Relaxed surfaces of Th5N4H8 (P-1)

Miller indices refer to the conventional cell with roughly a = 7.0 Å, b = 7.9 Å, c = 16.7 Å, alpha = 96.8°, beta = 94.1°, gamma = 90.0°. A slab's termination, or an adsorbate's site, needn't be the most stable one. Unless it was free, the lattice is the bulk crystal's, which may come from another functional.

A (001) slab (32 H, 16 N and 20 Th atoms), relaxed in r2SCAN:
68
Lattice="6.9874 0 0 -0.0001 7.9167 0 0 0 30.69" pbc="T T F"
H 1.162 1.982 7.888
H 4.656 3.959 7.888
H 1.163 5.937 7.886
H 4.656 7.913 7.886
Th 5.821 1.984 8.948
Th 2.327 7.911 8.949
Th 2.313 3.97 8.963
Th 5.806 5.925 8.964
N 3.502 1.984 9.501
N 0.005 3.956 9.516
N 3.499 5.939 9.516
N 0.008 7.91 9.502
N 2.319 0.004 11.293
N 5.813 1.974 11.293
N 2.316 3.962 11.312
N 5.809 5.932 11.312
Th 3.498 1.988 11.834
Th 0.004 7.906 11.834
Th 0.003 3.947 11.901
Th 3.497 5.947 11.901
H 4.658 0.152 13.037
H 1.164 1.826 13.037
H 4.648 3.95 12.98
H 1.154 5.944 12.98
H 1.12 3.716 14.207
H 6.391 4.935 14.177
H 2.898 4.962 14.177
H 4.614 6.18 14.207
H 3.436 2.133 14.503
H 5.858 2.149 14.498
H 2.364 7.747 14.499
H 6.93 7.763 14.503
Th 4.647 4.18 15.302
Th 1.154 5.716 15.302
Th 4.635 0.222 15.388
Th 1.141 1.758 15.388
H 2.352 3.805 16.187
H 6.918 3.789 16.192
H 3.424 6.107 16.191
H 5.846 6.091 16.187
H 2.891 0.976 16.513
H 6.385 1.003 16.513
H 4.669 2.222 16.483
H 1.175 7.675 16.483
H 1.14 1.988 17.71
H 4.625 4.111 17.653
H 1.131 5.786 17.653
H 4.634 7.91 17.71
Th 5.785 1.991 18.789
Th 2.292 7.907 18.789
Th 2.291 3.95 18.856
Th 5.785 5.948 18.856
N 6.967 0.006 19.378
N 3.473 1.975 19.378
N 6.963 3.964 19.397
N 3.469 5.934 19.397
N 5.783 1.982 21.174
N 2.287 3.954 21.189
N 5.781 5.944 21.188
N 2.29 7.916 21.174
Th 6.97 0.013 21.726
Th 3.476 1.968 21.727
Th 6.955 3.953 21.742
Th 3.461 5.944 21.742
H 4.626 0.001 22.804
H 1.133 1.979 22.802
H 4.627 3.956 22.802
H 1.133 5.942 22.804
